Relaxed structures from a DFT study of these cases:
- MoO2Br2 adsorbed on TiN(111), with a full layer of O in the places of the next N, and H on one O in three
- the reaction O-H* + MoO2Br2 → O-MoOBr2(OH)* on TiN(111), with a full layer of O in the places of the next N, and H on one O in three
- the reaction O-H* + MoO2Br2 → O-MoO2Br* + HBr on TiN(111), with a full layer of O in the places of the next N, and H on one O in three

They can include metastable forms and reference structures, such as a clean host or a free molecule. Learned potentials proposed many of the starting structures, and made any amorphous part.

A slab (BrH3MoN36O26Ti48), relaxed in r2SCAN+rVV10 with the first 48 atoms held:
115
Lattice="10.3475 0 0 -5.1737 8.9612 0 0 0 30" pbc="T T F"
O 1.725 0 6
O 6.898 0 6
O -0.862 1.494 6
O 4.311 1.494 6
O 1.725 2.987 6
O 6.898 2.987 6
O -0.862 4.481 6
O 4.311 4.481 6
O -3.449 5.974 6
O 1.725 5.974 6
O -0.862 7.468 6
O 4.312 7.468 6
Ti 3.449 0 6.95
Ti 8.623 0 6.95
Ti 0.862 1.494 6.95
Ti 6.036 1.494 6.95
Ti -1.725 2.987 6.95
Ti 3.449 2.987 6.95
Ti 0.862 4.481 6.95
Ti 6.036 4.481 6.95
Ti -1.725 5.974 6.95
Ti 3.449 5.974 6.95
Ti -4.311 7.468 6.95
Ti 0.862 7.468 6.95
N 0 0 8.169
N 5.174 0 8.169
N 2.587 1.494 8.169
N 7.761 1.494 8.169
N 0 2.987 8.169
N 5.174 2.987 8.169
N -2.587 4.481 8.169
N 2.587 4.481 8.169
N 0 5.974 8.169
N 5.174 5.974 8.169
N -2.587 7.468 8.169
N 2.587 7.468 8.169
Ti 1.725 0 9.389
Ti 6.898 0 9.389
Ti -0.862 1.494 9.389
Ti 4.311 1.494 9.389
Ti 1.725 2.987 9.389
Ti 6.898 2.987 9.389
Ti -0.862 4.481 9.389
Ti 4.311 4.481 9.389
Ti -3.449 5.974 9.389
Ti 1.725 5.974 9.389
Ti -0.862 7.468 9.389
Ti 4.312 7.468 9.389
N 0.863 1.498 10.611
N 6.038 1.491 10.611
N -1.719 2.987 10.612
N 3.455 2.984 10.613
N 0.863 4.48 10.614
N 6.032 4.478 10.613
N -1.732 5.978 10.614
N 3.447 5.975 10.612
N 0.861 7.463 10.611
N 6.033 7.47 10.612
N -1.728 8.956 10.614
N 3.448 8.96 10.612
Ti -0.003 0.012 11.841
Ti 5.171 -0.001 11.831
Ti 2.584 1.492 11.842
Ti 7.761 1.503 11.815
Ti 0.003 2.99 11.849
Ti 5.186 2.971 11.839
Ti 2.592 4.467 11.824
Ti 7.756 4.474 11.846
Ti -0.016 5.975 11.825
Ti 5.174 5.971 11.835
Ti -2.602 7.467 11.836
Ti 2.58 7.47 11.846
N 4.309 1.508 13.057
N 9.48 1.491 13.07
N 1.709 2.984 13.071
N 6.885 2.989 13.057
N -0.853 4.476 13.055
N 4.307 4.481 13.074
N -3.439 5.986 13.07
N 1.727 5.979 13.064
N -0.857 7.468 13.075
N 4.303 7.453 13.053
N -3.439 8.947 13.071
N 1.725 8.951 13.051
Ti 6.028 1.445 14.192
Ti 8.594 3.017 14.191
Ti 3.485 8.913 14.243
Ti 3.494 0.06 14.251
Ti 0.904 1.428 14.261
Ti 3.372 2.998 14.262
Ti 0.902 4.538 14.252
Ti 6.071 4.543 14.253
Ti -1.694 5.899 14.255
Ti 3.458 5.978 14.335
Ti 0.849 7.468 14.338
Ti 5.967 7.474 14.253
O 2.574 7.469 15.241
O 5.186 0.001 15.265
O 10.337 0.011 15.266
O 2.592 1.49 15.256
O 2.592 4.487 15.256
O 7.757 4.461 15.261
O -0.004 5.981 15.255
O 5.17 5.967 15.258
O 7.736 1.488 15.432
O -0.001 2.99 15.365
O 5.172 2.983 15.365
O -2.586 7.465 15.387
H 5.267 2.926 16.336
H -0.123 2.962 16.337
H -2.585 7.46 16.352
Mo 7.768 1.614 17.341
O 6.343 2.425 17.793
O -1.201 2.524 17.757
Br 2.684 8.436 18.412

A slab (BrH3MoN36O26Ti48), relaxed in r2SCAN+rVV10 with the first 48 atoms held:
115
Lattice="10.3475 0 0 -5.1737 8.9612 0 0 0 30" pbc="T T F"
O 1.725 0 6
O 6.898 0 6
O -0.862 1.494 6
O 4.312 1.494 6
O 1.725 2.987 6
O 6.898 2.987 6
O -0.862 4.481 6
O 4.312 4.481 6
O -3.449 5.974 6
O 1.725 5.974 6
O -0.862 7.468 6
O 4.312 7.468 6
Ti 3.449 0 6.95
Ti 8.623 0 6.95
Ti 0.862 1.494 6.95
Ti 6.036 1.494 6.95
Ti -1.725 2.987 6.95
Ti 3.449 2.987 6.95
Ti 0.862 4.481 6.95
Ti 6.036 4.481 6.95
Ti -1.725 5.974 6.95
Ti 3.449 5.974 6.95
Ti -4.312 7.468 6.95
Ti 0.862 7.468 6.95
N 0 0 8.169
N 5.174 0 8.169
N 2.587 1.494 8.169
N 7.761 1.494 8.169
N 0 2.987 8.169
N 5.174 2.987 8.169
N -2.587 4.481 8.169
N 2.587 4.481 8.169
N 0 5.974 8.169
N 5.174 5.974 8.169
N -2.587 7.468 8.169
N 2.587 7.468 8.169
Ti 1.725 0 9.389
Ti 6.898 0 9.389
Ti -0.862 1.494 9.389
Ti 4.312 1.494 9.389
Ti 1.725 2.987 9.389
Ti 6.898 2.987 9.389
Ti -0.862 4.481 9.389
Ti 4.312 4.481 9.389
Ti -3.449 5.974 9.389
Ti 1.725 5.974 9.389
Ti -0.862 7.468 9.389
Ti 4.312 7.468 9.389
N 0.863 1.503 10.608
N 6.032 1.492 10.609
N -1.716 2.991 10.608
N 3.454 2.985 10.62
N 0.863 4.482 10.618
N 6.034 4.474 10.616
N -1.729 5.977 10.621
N 3.449 5.971 10.609
N -4.309 7.464 10.609
N 0.86 7.465 10.609
N -1.729 8.956 10.617
N 3.447 8.958 10.603
Ti 0.012 0.004 11.811
Ti 2.576 1.49 11.848
Ti 7.757 1.508 11.807
Ti 5.187 2.967 11.85
Ti 2.595 4.478 11.837
Ti 7.762 4.466 11.848
Ti -0.007 5.982 11.839
Ti 5.177 5.966 11.835
Ti -2.607 7.467 11.848
Ti 2.581 7.458 11.834
Ti -0.01 8.959 11.835
Ti 0.006 2.996 11.851
N -0.85 1.512 13.032
N 4.312 7.434 13.022
N 1.699 8.945 13.023
N 4.315 1.506 13.074
N 1.71 2.989 13.076
N 6.883 2.988 13.07
N -0.855 4.47 13.075
N 4.31 4.483 13.081
N -3.439 5.985 13.075
N 1.729 5.983 13.081
N -0.86 7.468 13.084
N -3.44 8.948 13.073
Ti 3.459 8.95 14.093
Ti 6.077 1.432 14.231
Ti 8.563 2.986 14.234
Ti 5.954 7.487 14.245
Ti 3.505 0.061 14.267
Ti 0.893 1.432 14.251
Ti 3.37 2.992 14.259
Ti 0.899 4.539 14.275
Ti 6.065 4.557 14.262
Ti -1.687 5.905 14.263
Ti 3.444 5.985 14.337
Ti 0.866 7.465 14.34
O 5.17 5.978 15.249
O 5.186 0.001 15.26
O 10.252 0.019 15.304
O 7.82 1.401 15.336
O 2.578 1.489 15.256
O 2.6 4.489 15.264
O 7.759 4.466 15.256
O -0.001 5.988 15.264
O 2.63 7.563 15.311
O -0.01 2.972 15.372
O 5.182 2.976 15.386
O -2.604 7.469 15.389
H -0.128 2.804 16.331
H 5.181 2.953 16.351
H -2.647 7.465 16.354
Mo 8.593 0.314 16.978
O -0.942 1.686 17.575
O 7.112 0.25 17.766
Br 4.603 7.45 18.099

A slab (Br2H4MoN36O26Ti48), relaxed in r2SCAN+rVV10 with the first 48 atoms held:
117
Lattice="10.3475 0 0 -5.1737 8.9612 0 0 0 30" pbc="T T F"
O 1.725 0 6
O 6.898 0 6
O -0.862 1.494 6
O 4.311 1.494 6
O 1.725 2.987 6
O 6.898 2.987 6
O -0.862 4.481 6
O 4.311 4.481 6
O -3.449 5.974 6
O 1.725 5.974 6
O -0.862 7.468 6
O 4.312 7.468 6
Ti 3.449 0 6.95
Ti 8.623 0 6.95
Ti 0.862 1.494 6.95
Ti 6.036 1.494 6.95
Ti -1.725 2.987 6.95
Ti 3.449 2.987 6.95
Ti 0.862 4.481 6.95
Ti 6.036 4.481 6.95
Ti -1.725 5.974 6.95
Ti 3.449 5.974 6.95
Ti -4.311 7.468 6.95
Ti 0.862 7.468 6.95
N 0 0 8.169
N 5.174 0 8.169
N 2.587 1.494 8.169
N 7.761 1.494 8.169
N 0 2.987 8.169
N 5.174 2.987 8.169
N -2.587 4.481 8.169
N 2.587 4.481 8.169
N 0 5.974 8.169
N 5.174 5.974 8.169
N -2.587 7.468 8.169
N 2.587 7.468 8.169
Ti 1.725 0 9.389
Ti 6.898 0 9.389
Ti -0.862 1.494 9.389
Ti 4.311 1.494 9.389
Ti 1.725 2.987 9.389
Ti 6.898 2.987 9.389
Ti -0.862 4.481 9.389
Ti 4.311 4.481 9.389
Ti -3.449 5.974 9.389
Ti 1.725 5.974 9.389
Ti -0.862 7.468 9.389
Ti 4.312 7.468 9.389
N 0.86 1.497 10.612
N 6.034 1.496 10.613
N -1.722 2.986 10.613
N 3.454 2.986 10.611
N 0.859 4.477 10.611
N 6.034 4.476 10.61
N -1.727 5.978 10.612
N 3.447 5.978 10.611
N -4.307 7.468 10.611
N 0.865 7.468 10.613
N -1.726 8.958 10.613
N 3.446 8.957 10.612
Ti 2.586 1.495 11.83
Ti 7.761 1.491 11.835
Ti -0.001 2.988 11.845
Ti 5.175 2.987 11.848
Ti 2.586 4.479 11.827
Ti 7.759 4.479 11.829
Ti -0.003 5.972 11.831
Ti 5.174 5.974 11.823
Ti -2.588 7.469 11.847
Ti 2.588 7.466 11.849
Ti 0.001 8.959 11.835
Ti 5.174 8.96 11.83
N -0.858 1.501 13.068
N 4.317 1.501 13.069
N 1.711 2.986 13.065
N 6.886 2.983 13.065
N -0.856 4.468 13.066
N 4.316 4.469 13.057
N -3.443 5.982 13.061
N 1.726 5.983 13.062
N -0.872 7.467 13.069
N 4.299 7.469 13.06
N -3.442 8.95 13.063
N 1.728 8.952 13.074
Ti 0.896 1.419 14.25
Ti 6.07 4.538 14.244
Ti 3.485 5.914 14.236
Ti 5.96 7.462 14.244
Ti 3.484 0.064 14.26
Ti 8.654 0.059 14.266
Ti 6.069 1.434 14.275
Ti 3.379 2.984 14.254
Ti 8.542 2.992 14.251
Ti 0.91 4.545 14.253
Ti -1.685 5.909 14.253
Ti 0.793 7.467 14.268
O 2.581 1.493 15.254
O 7.764 1.495 15.258
O 2.591 4.48 15.252
O 7.756 4.483 15.255
O -0.001 5.966 15.256
O 5.176 5.973 15.28
O -0.004 8.957 15.258
O 5.173 8.954 15.257
O -0.001 2.986 15.38
O 5.165 2.994 15.352
O -2.59 7.463 15.355
O 2.589 7.461 15.351
H -0.002 2.984 16.344
H 5.111 3.224 16.318
H 2.745 7.284 16.317
H -2.69 7.412 16.327
O 3.46 6.635 17.648
O 4.986 4.159 17.653
Mo 4.772 5.737 18.276
Br -3.5 7.028 18.416
Br 4.332 5.473 20.62
